Relaxed structures: C2/c BiVO4(110) on C2/c Nb2O5(001)

1 cell of BiVO4(110) on 1 of Nb2O5(001), with [001] along [010]; the film is strained by +1.0% and −4.7% in the plane and +3.0% along its normal. The learned potential PET-MAD placed the film on the substrate, for up to three pairs of terminations. DFT then relaxed up to 6 Å on each side of the interface, with the rest of the substrate held and the rest of the film rigid, and the same atoms of each slab alone.

The slab of C2/c Nb2O5(001) alone (14 Nb and 35 O atoms), relaxed in r2SCAN+rVV10:
49
Lattice="4.868 0 0 -2.434 6.385 0 0 0 33.6" pbc="T T F"
O 4.671 0.32 7.135
O 2.279 1.423 8.082
O 0.837 4.542 8.289
Nb 3.737 0.073 8.531
Nb 1.222 2.748 8.879
O -0.355 1.913 9.436
O -2.128 5.799 9.84
O 2.129 3 10.38
O 2.753 0.402 10.789
O -0.501 3.965 11.372
Nb -1.184 5.736 11.4
Nb 3.684 2.138 11.466
O 0.351 1.166 12.096
O 2.153 5.054 12.604
O 2.71 2.166 12.964
O -0.352 6.043 13.474
Nb 1.175 1.456 14.13
O 0.486 3.24 14.127
Nb 1.175 5.024 14.123
O 4.516 0.438 14.779
O 2.71 4.315 15.289
O 2.158 1.446 15.641
O 0.352 5.323 16.152
Nb 3.693 0.736 16.808
O -0.486 2.52 16.804
Nb -1.175 4.304 16.8
O -2.082 6.103 17.456
O 2.158 3.595 17.966
O 2.71 0.726 18.319
O -0.352 4.603 18.829
Nb 1.175 0.016 19.485
O 0.486 1.8 19.481
Nb 1.175 3.584 19.477
O 2.082 5.382 20.133
O 2.735 2.853 20.594
O -0.273 6.366 21
O 0.359 3.866 21.497
Nb 3.686 2.886 22.115
O 4.385 1.069 22.219
Nb 1.258 5.679 22.197
O 2.76 4.621 22.782
O 2.127 2.026 23.198
O 0.316 5.611 23.753
O -0.366 3.111 24.142
Nb 1.216 2.275 24.701
Nb -1.138 4.945 25.06
O 0.853 0.482 25.288
O 2.268 3.612 25.483
O -0.192 4.68 26.441
